Relaxed surfaces of Ni4InSb (Cmcm)

Miller indices refer to the conventional cell with roughly a = 3.8 Å, b = 17.8 Å, c = 5.2 Å. A slab's termination, or an adsorbate's site, needn't be the most stable one. Unless it was free, the lattice is the bulk crystal's, which may come from another functional.

A (100) slab (10 In, 40 Ni and 10 Sb atoms), relaxed in RPBE:
60
Lattice="5.2418 0 0 0 17.951 0 0 0 21.9714" pbc="T T F"
Sb 3.931 7.673 7.067
Sb 1.31 10.278 7.067
Ni 2.661 2.518 7.249
Ni 5.202 2.518 7.249
In 1.31 4.826 7.231
In 3.931 13.125 7.231
Ni 0.04 15.433 7.249
Ni 2.581 15.433 7.249
Ni 1.31 7.634 7.305
Ni 3.931 10.317 7.305
Ni 0 0 7.382
Ni 2.621 0 7.382
Ni 0.032 6.422 9.042
Ni 2.589 6.422 9.042
Ni 2.652 11.529 9.042
Ni 5.21 11.529 9.042
Ni 3.931 1.344 9.103
Sb 1.31 1.432 9.104
In 3.931 4.109 9.053
Ni 0 8.975 9.073
Ni 2.621 8.975 9.073
In 1.31 13.842 9.053
Sb 3.931 16.519 9.104
Ni 1.31 16.607 9.103
Ni 0 0 10.986
Ni 2.621 0 10.986
Ni 2.674 2.595 10.986
Ni 5.189 2.595 10.986
In 1.31 4.91 10.986
Sb 3.931 7.526 10.986
Ni 1.31 7.706 10.986
Ni 3.931 10.245 10.986
Sb 1.31 10.425 10.986
In 3.931 13.041 10.986
Ni 0.053 15.356 10.986
Ni 2.568 15.356 10.986
Ni 3.931 1.344 12.868
Sb 1.31 1.432 12.868
In 3.931 4.109 12.919
Ni 0.032 6.422 12.929
Ni 2.589 6.422 12.929
Ni 0 8.975 12.899
Ni 2.621 8.975 12.899
Ni 2.652 11.529 12.929
Ni 5.21 11.529 12.929
In 1.31 13.842 12.919
Sb 3.931 16.519 12.868
Ni 1.31 16.607 12.868
Ni 0 0 14.589
Ni 2.621 0 14.589
Ni 2.661 2.518 14.723
Ni 5.202 2.518 14.723
In 1.31 4.826 14.74
Ni 1.31 7.634 14.667
Ni 3.931 10.317 14.667
In 3.931 13.125 14.74
Ni 0.04 15.433 14.723
Ni 2.581 15.433 14.723
Sb 3.931 7.673 14.905
Sb 1.31 10.278 14.905

A (100) slab with CO2H added as an adsorbate (1 C, 1 H, 20 In, 80 Ni, 2 O and 20 Sb atoms), relaxed in RPBE with the first 72 atoms held:
124
Lattice="10.4836 0 0 0 17.951 0 0 0 21.9714" pbc="T T F"
Sb 3.931 7.673 5.817
Sb 9.173 7.673 5.817
Sb 1.31 10.278 5.817
Sb 6.552 10.278 5.817
Ni 2.661 2.518 5.999
Ni 5.202 2.518 5.999
Ni 7.902 2.518 5.999
Ni 10.444 2.518 5.999
In 1.31 4.826 5.981
In 6.552 4.826 5.981
In 3.931 13.125 5.981
In 9.173 13.125 5.981
Ni 0.04 15.433 5.999
Ni 2.581 15.433 5.999
Ni 5.282 15.433 5.999
Ni 7.823 15.433 5.999
Ni 0 0 6.132
Ni 2.621 0 6.132
Ni 5.242 0 6.132
Ni 7.863 0 6.132
Ni 1.31 7.634 6.055
Ni 6.552 7.634 6.055
Ni 3.931 10.317 6.055
Ni 9.173 10.317 6.055
In 3.931 4.109 7.803
In 9.173 4.109 7.803
Ni 0.032 6.422 7.792
Ni 2.589 6.422 7.792
Ni 5.273 6.422 7.792
Ni 7.831 6.422 7.792
Ni 0 8.975 7.823
Ni 2.621 8.975 7.823
Ni 5.242 8.975 7.823
Ni 7.863 8.975 7.823
Ni 2.652 11.529 7.792
Ni 5.21 11.529 7.792
Ni 7.894 11.529 7.792
Ni 10.452 11.529 7.792
In 1.31 13.842 7.803
In 6.552 13.842 7.803
Ni 3.931 1.344 7.853
Ni 9.173 1.344 7.853
Sb 1.31 1.432 7.854
Sb 6.552 1.432 7.854
Sb 3.931 16.519 7.854
Sb 9.173 16.519 7.854
Ni 1.31 16.607 7.853
Ni 6.552 16.607 7.853
Ni 0 0 9.736
Ni 2.621 0 9.736
Ni 5.242 0 9.736
Ni 7.863 0 9.736
Ni 2.674 2.595 9.736
Ni 5.189 2.595 9.736
Ni 7.916 2.595 9.736
Ni 10.431 2.595 9.736
In 1.31 4.91 9.736
In 6.552 4.91 9.736
Sb 3.931 7.526 9.736
Sb 9.173 7.526 9.736
Ni 1.31 7.706 9.736
Ni 6.552 7.706 9.736
Ni 3.931 10.245 9.736
Ni 9.173 10.245 9.736
Sb 1.31 10.425 9.736
Sb 6.552 10.425 9.736
In 3.931 13.041 9.736
In 9.173 13.041 9.736
Ni 0.053 15.356 9.736
Ni 2.568 15.356 9.736
Ni 5.295 15.356 9.736
Ni 7.81 15.356 9.736
Ni 3.911 1.315 11.623
Ni 9.193 1.315 11.623
Sb 1.31 1.442 11.609
Sb 6.552 1.414 11.621
Ni 0 8.979 11.648
Ni 2.621 8.979 11.648
Ni 5.242 8.971 11.646
Ni 7.863 8.971 11.646
In 6.552 13.83 11.644
Sb 3.914 16.504 11.638
Sb 9.191 16.504 11.638
Ni 1.31 16.63 11.601
Ni 6.552 16.607 11.608
In 3.931 4.109 11.658
In 9.174 4.109 11.658
Ni 0.031 6.424 11.675
Ni 2.59 6.424 11.675
Ni 5.274 6.42 11.679
Ni 7.83 6.42 11.679
Ni 2.645 11.535 11.68
Ni 5.208 11.521 11.673
Ni 7.897 11.521 11.673
Ni 10.459 11.535 11.68
In 1.31 13.868 11.703
Ni 5.215 17.935 13.335
Ni 7.889 17.935 13.335
Ni 1.31 7.639 13.411
Ni 6.552 7.631 13.415
Ni 3.932 10.312 13.412
Ni 9.173 10.312 13.412
Ni 0.044 0.051 13.478
Ni 2.577 0.051 13.478
Ni 5.192 2.505 13.46
Ni 7.912 2.505 13.46
Ni 2.647 2.555 13.458
Ni 10.457 2.555 13.458
In 6.552 4.811 13.48
In 1.31 4.854 13.502
In 3.951 13.106 13.486
In 9.154 13.106 13.486
Ni 5.298 15.407 13.456
Ni 7.806 15.407 13.456
Ni 2.68 15.442 13.593
Ni 10.424 15.442 13.593
Sb 3.932 7.671 13.654
Sb 9.173 7.671 13.654
Sb 1.31 10.28 13.658
Sb 6.552 10.269 13.653
C 1.31 17.273 14.81
O 1.31 15.944 14.954
H 1.31 0.897 15.859
O 1.31 17.886 16.039

A (100) slab with CO2H added as an adsorbate (1 C, 1 H, 20 In, 80 Ni, 2 O and 20 Sb atoms), relaxed in RPBE with the first 72 atoms held:
124
Lattice="10.4836 0 0 0 17.951 0 0 0 21.9714" pbc="T T F"
Sb 3.931 7.673 5.817
Sb 9.173 7.673 5.817
Sb 1.31 10.278 5.817
Sb 6.552 10.278 5.817
Ni 2.661 2.518 5.999
Ni 5.202 2.518 5.999
Ni 7.902 2.518 5.999
Ni 10.444 2.518 5.999
In 1.31 4.826 5.981
In 6.552 4.826 5.981
In 3.931 13.125 5.981
In 9.173 13.125 5.981
Ni 0.04 15.433 5.999
Ni 2.581 15.433 5.999
Ni 5.282 15.433 5.999
Ni 7.823 15.433 5.999
Ni 0 0 6.132
Ni 2.621 0 6.132
Ni 5.242 0 6.132
Ni 7.863 0 6.132
Ni 1.31 7.634 6.055
Ni 6.552 7.634 6.055
Ni 3.931 10.317 6.055
Ni 9.173 10.317 6.055
In 3.931 4.109 7.803
In 9.173 4.109 7.803
Ni 0.032 6.422 7.792
Ni 2.589 6.422 7.792
Ni 5.273 6.422 7.792
Ni 7.831 6.422 7.792
Ni 0 8.975 7.823
Ni 2.621 8.975 7.823
Ni 5.242 8.975 7.823
Ni 7.863 8.975 7.823
Ni 2.652 11.529 7.792
Ni 5.21 11.529 7.792
Ni 7.894 11.529 7.792
Ni 10.452 11.529 7.792
In 1.31 13.842 7.803
In 6.552 13.842 7.803
Ni 3.931 1.344 7.853
Ni 9.173 1.344 7.853
Sb 1.31 1.432 7.854
Sb 6.552 1.432 7.854
Sb 3.931 16.519 7.854
Sb 9.173 16.519 7.854
Ni 1.31 16.607 7.853
Ni 6.552 16.607 7.853
Ni 0 0 9.736
Ni 2.621 0 9.736
Ni 5.242 0 9.736
Ni 7.863 0 9.736
Ni 2.674 2.595 9.736
Ni 5.189 2.595 9.736
Ni 7.916 2.595 9.736
Ni 10.431 2.595 9.736
In 1.31 4.91 9.736
In 6.552 4.91 9.736
Sb 3.931 7.526 9.736
Sb 9.173 7.526 9.736
Ni 1.31 7.706 9.736
Ni 6.552 7.706 9.736
Ni 3.931 10.245 9.736
Ni 9.173 10.245 9.736
Sb 1.31 10.425 9.736
Sb 6.552 10.425 9.736
In 3.931 13.041 9.736
In 9.173 13.041 9.736
Ni 0.053 15.356 9.736
Ni 2.568 15.356 9.736
Ni 5.295 15.356 9.736
Ni 7.81 15.356 9.736
Ni 3.901 1.377 11.632
Sb 6.552 1.415 11.598
Ni 9.203 1.377 11.632
Ni 2.622 8.968 11.647
Ni 5.241 8.979 11.644
Ni 7.863 8.979 11.644
Ni 10.482 8.968 11.647
Sb 3.932 16.52 11.611
Sb 9.172 16.52 11.611
Ni 1.311 16.596 11.6
Ni 6.552 16.607 11.622
Sb 1.311 1.477 11.693
In 3.948 4.095 11.686
In 9.156 4.095 11.686
Ni 0.022 6.412 11.668
Ni 2.599 6.412 11.668
Ni 5.268 6.422 11.675
Ni 7.837 6.422 11.675
Ni 2.654 11.521 11.678
Ni 5.212 11.532 11.677
Ni 7.893 11.532 11.677
Ni 10.45 11.521 11.678
In 1.31 13.828 11.655
In 6.552 13.844 11.672
Ni 5.234 0.01 13.33
Ni 7.871 0.01 13.33
Ni 0.006 17.889 13.325
Ni 2.617 17.89 13.325
In 1.31 4.773 13.372
Ni 1.31 7.625 13.401
Ni 6.552 7.644 13.408
Ni 3.934 10.315 13.414
Ni 9.17 10.315 13.414
Ni 5.272 2.531 13.46
Ni 7.832 2.531 13.46
In 6.552 4.865 13.503
In 3.934 13.116 13.494
In 9.17 13.116 13.494
Ni 0.044 15.404 13.456
Ni 2.576 15.404 13.456
Ni 5.275 15.436 13.469
Ni 7.829 15.436 13.469
Ni 2.779 2.428 13.656
Ni 10.325 2.428 13.656
Sb 3.931 7.676 13.654
Sb 9.173 7.676 13.654
Sb 1.31 10.267 13.654
Sb 6.552 10.282 13.656
O 0.165 2.49 15.588
O 2.456 2.489 15.588
C 1.311 2.483 16.14
H 1.311 2.483 17.248

A (100) slab with CO2H added as an adsorbate (1 C, 1 H, 20 In, 80 Ni, 2 O and 20 Sb atoms), relaxed in RPBE with the first 72 atoms held:
124
Lattice="10.4836 0 0 0 17.951 0 0 0 21.9714" pbc="T T F"
Sb 3.931 7.673 5.817
Sb 9.173 7.673 5.817
Sb 1.31 10.278 5.817
Sb 6.552 10.278 5.817
Ni 2.661 2.518 5.999
Ni 5.202 2.518 5.999
Ni 7.902 2.518 5.999
Ni 10.444 2.518 5.999
In 1.31 4.826 5.981
In 6.552 4.826 5.981
In 3.931 13.125 5.981
In 9.173 13.125 5.981
Ni 0.04 15.433 5.999
Ni 2.581 15.433 5.999
Ni 5.282 15.433 5.999
Ni 7.823 15.433 5.999
Ni 0 0 6.132
Ni 2.621 0 6.132
Ni 5.242 0 6.132
Ni 7.863 0 6.132
Ni 1.31 7.634 6.055
Ni 6.552 7.634 6.055
Ni 3.931 10.317 6.055
Ni 9.173 10.317 6.055
In 3.931 4.109 7.803
In 9.173 4.109 7.803
Ni 0.032 6.422 7.792
Ni 2.589 6.422 7.792
Ni 5.273 6.422 7.792
Ni 7.831 6.422 7.792
Ni 0 8.975 7.823
Ni 2.621 8.975 7.823
Ni 5.242 8.975 7.823
Ni 7.863 8.975 7.823
Ni 2.652 11.529 7.792
Ni 5.21 11.529 7.792
Ni 7.894 11.529 7.792
Ni 10.452 11.529 7.792
In 1.31 13.842 7.803
In 6.552 13.842 7.803
Ni 3.931 1.344 7.853
Ni 9.173 1.344 7.853
Sb 1.31 1.432 7.854
Sb 6.552 1.432 7.854
Sb 3.931 16.519 7.854
Sb 9.173 16.519 7.854
Ni 1.31 16.607 7.853
Ni 6.552 16.607 7.853
Ni 0 0 9.736
Ni 2.621 0 9.736
Ni 5.242 0 9.736
Ni 7.863 0 9.736
Ni 2.674 2.595 9.736
Ni 5.189 2.595 9.736
Ni 7.916 2.595 9.736
Ni 10.431 2.595 9.736
In 1.31 4.91 9.736
In 6.552 4.91 9.736
Sb 3.931 7.526 9.736
Sb 9.173 7.526 9.736
Ni 1.31 7.706 9.736
Ni 6.552 7.706 9.736
Ni 3.931 10.245 9.736
Ni 9.173 10.245 9.736
Sb 1.31 10.425 9.736
Sb 6.552 10.425 9.736
In 3.931 13.041 9.736
In 9.173 13.041 9.736
Ni 0.053 15.356 9.736
Ni 2.568 15.356 9.736
Ni 5.295 15.356 9.736
Ni 7.81 15.356 9.736
Ni 3.9 1.279 11.642
Sb 1.325 1.418 11.629
Sb 6.543 1.434 11.612
Ni 9.166 1.359 11.596
Ni 0 8.983 11.646
Ni 2.62 8.98 11.647
Ni 5.241 8.97 11.647
Ni 7.862 8.972 11.648
Sb 9.195 16.472 11.639
Ni 1.32 16.639 11.625
Ni 6.558 16.599 11.596
In 3.928 4.104 11.66
In 9.168 4.119 11.659
Ni 0.028 6.431 11.673
Ni 2.59 6.43 11.673
Ni 5.271 6.417 11.68
Ni 7.825 6.42 11.68
Ni 2.648 11.534 11.679
Ni 5.213 11.519 11.67
Ni 7.898 11.522 11.674
Ni 10.457 11.54 11.683
In 6.556 13.834 11.65
In 1.312 13.862 11.681
Sb 3.917 16.512 11.659
Ni 10.424 0.071 13.311
Ni 5.312 17.922 13.344
Ni 7.877 17.94 13.308
Ni 2.638 2.594 13.446
Ni 10.447 2.568 13.444
Ni 1.308 7.647 13.411
Ni 6.549 7.63 13.416
Ni 3.933 10.313 13.411
Ni 9.174 10.314 13.414
Ni 5.177 2.488 13.473
Ni 7.904 2.506 13.467
In 6.541 4.804 13.484
In 1.303 4.871 13.495
In 3.962 13.112 13.471
In 9.151 13.12 13.486
Ni 2.624 15.411 13.513
Ni 5.312 15.404 13.468
Ni 7.809 15.421 13.478
Ni 2.711 0.088 13.552
Ni 0.009 15.447 13.554
Sb 3.93 7.671 13.654
Sb 9.17 7.674 13.654
Sb 1.312 10.287 13.657
Sb 6.553 10.27 13.654
O 1.456 15.497 15.192
O 2.104 17.679 15.418
C 1.572 16.613 15.835
H 1.169 16.618 16.865

A (100) slab with CO2H added as an adsorbate (1 C, 1 H, 20 In, 80 Ni, 2 O and 20 Sb atoms), relaxed in RPBE with the first 72 atoms held:
124
Lattice="10.4836 0 0 0 17.951 0 0 0 21.9714" pbc="T T F"
Sb 3.931 7.673 5.817
Sb 9.173 7.673 5.817
Sb 1.31 10.278 5.817
Sb 6.552 10.278 5.817
Ni 2.661 2.518 5.999
Ni 5.202 2.518 5.999
Ni 7.902 2.518 5.999
Ni 10.444 2.518 5.999
In 1.31 4.826 5.981
In 6.552 4.826 5.981
In 3.931 13.125 5.981
In 9.173 13.125 5.981
Ni 0.04 15.433 5.999
Ni 2.581 15.433 5.999
Ni 5.282 15.433 5.999
Ni 7.823 15.433 5.999
Ni 0 0 6.132
Ni 2.621 0 6.132
Ni 5.242 0 6.132
Ni 7.863 0 6.132
Ni 1.31 7.634 6.055
Ni 6.552 7.634 6.055
Ni 3.931 10.317 6.055
Ni 9.173 10.317 6.055
In 3.931 4.109 7.803
In 9.173 4.109 7.803
Ni 0.032 6.422 7.792
Ni 2.589 6.422 7.792
Ni 5.273 6.422 7.792
Ni 7.831 6.422 7.792
Ni 0 8.975 7.823
Ni 2.621 8.975 7.823
Ni 5.242 8.975 7.823
Ni 7.863 8.975 7.823
Ni 2.652 11.529 7.792
Ni 5.21 11.529 7.792
Ni 7.894 11.529 7.792
Ni 10.452 11.529 7.792
In 1.31 13.842 7.803
In 6.552 13.842 7.803
Ni 3.931 1.344 7.853
Ni 9.173 1.344 7.853
Sb 1.31 1.432 7.854
Sb 6.552 1.432 7.854
Sb 3.931 16.519 7.854
Sb 9.173 16.519 7.854
Ni 1.31 16.607 7.853
Ni 6.552 16.607 7.853
Ni 0 0 9.736
Ni 2.621 0 9.736
Ni 5.242 0 9.736
Ni 7.863 0 9.736
Ni 2.674 2.595 9.736
Ni 5.189 2.595 9.736
Ni 7.916 2.595 9.736
Ni 10.431 2.595 9.736
In 1.31 4.91 9.736
In 6.552 4.91 9.736
Sb 3.931 7.526 9.736
Sb 9.173 7.526 9.736
Ni 1.31 7.706 9.736
Ni 6.552 7.706 9.736
Ni 3.931 10.245 9.736
Ni 9.173 10.245 9.736
Sb 1.31 10.425 9.736
Sb 6.552 10.425 9.736
In 3.931 13.041 9.736
In 9.173 13.041 9.736
Ni 0.053 15.356 9.736
Ni 2.568 15.356 9.736
Ni 5.295 15.356 9.736
Ni 7.81 15.356 9.736
Ni 3.917 1.309 11.621
Ni 9.206 1.299 11.634
Sb 1.316 1.422 11.629
Sb 6.56 1.429 11.614
In 3.933 4.115 11.648
Ni 2.62 8.983 11.646
Ni 5.24 8.969 11.648
Ni 7.861 8.967 11.646
Ni 10.482 8.984 11.645
In 6.546 13.831 11.641
Sb 9.192 16.5 11.645
Ni 1.309 16.641 11.625
Ni 6.554 16.6 11.593
In 9.172 4.11 11.651
Ni 0.027 6.433 11.672
Ni 2.591 6.434 11.672
Ni 5.275 6.418 11.68
Ni 7.828 6.416 11.68
Ni 2.642 11.539 11.678
Ni 5.205 11.517 11.67
Ni 7.89 11.514 11.669
Ni 10.456 11.539 11.68
In 1.303 13.867 11.693
Sb 3.908 16.509 11.653
Ni 5.292 17.929 13.329
Ni 7.866 17.927 13.334
Ni 2.645 2.614 13.431
Ni 10.456 2.604 13.435
Ni 6.551 7.627 13.417
Ni 1.309 7.655 13.409
Ni 3.927 10.316 13.412
Ni 9.169 10.311 13.411
Ni 2.729 0.115 13.481
Ni 10.457 0.082 13.481
Ni 5.181 2.493 13.465
Ni 7.917 2.494 13.468
In 6.549 4.798 13.48
In 1.308 4.889 13.496
In 3.96 13.106 13.481
In 9.122 13.101 13.478
Ni 5.295 15.409 13.465
Ni 7.782 15.407 13.462
Ni 10.406 15.413 13.546
Ni 2.655 15.429 13.566
Sb 3.931 7.674 13.654
Sb 9.171 7.671 13.653
Sb 1.307 10.293 13.656
Sb 6.548 10.265 13.655
O 1.359 17.751 14.956
O 1.232 15.436 15.075
C 1.821 16.577 15.327
H 2.577 16.581 16.126
